Pr2GeBr2 (P-3m1)

This crystal was built from La2GeBr2 (P-3m1; itself a constructed crystal) by replacing La by Pr.

The geometry is from rev-vdW-DF2 (VASP, 500 eV cutoff) under symmetry constraints. Values from r2SCAN+D3(BJ) (VASP) follow a separate relaxation.

Computing times, on virtual CPUs of a shared Intel Xeon server
Method | k-points | One run
rev-vdW-DF2 (VASP) | 10×10×4 | 14 min on 6 CPUs
r2SCAN+D3(BJ) (VASP) | 10×10×4 | 7.4 min on 12 CPUs
One run is the wall time to compute the 5-atom cell from scratch, at fixed geometry with those k-points, plus any analysis of its bands, orbitals and charges, which differs between methods.

The formation energy's elemental references include the Br2 molecule. rev-vdW-DF2: Without U the 4f levels lie too near the Fermi level. r2SCAN+D3(BJ): Without U the 4f levels lie too near the Fermi level. The density of states is a broadened average over interpolated bands, and can be 20% or more from the value at the Fermi level itself. The spins were started parallel, and another order may lie lower.

Trigonal, P-3m1 (No. 164), with a = 4.265 Å, c = 9.950 Å
Ge 1a (0, 0, 0)
Br 2d (2/3, 1/3, 0.349)
Pr 2d (1/3, 2/3, 0.173)

Formation energy (eV/atom): rev-vdW-DF2 gives −1.574, r2SCAN+D3(BJ) gives −1.854
Spin moment per atom (μB): rev-vdW-DF2 gives 0.80, r2SCAN+D3(BJ) gives 0.89
Volume per atom (Å³): rev-vdW-DF2 gives 31.35, r2SCAN+D3(BJ) gives 32.16
Density of states at E_F (states/eV per atom): rev-vdW-DF2 gives 2.91, r2SCAN+D3(BJ) gives 2.82

It has no band gap in rev-vdW-DF2, and the states at the Fermi level are mainly Pr f. The hybrid HSE06+D3(BJ) in the program VASP has no result, as it failed a test of convergence.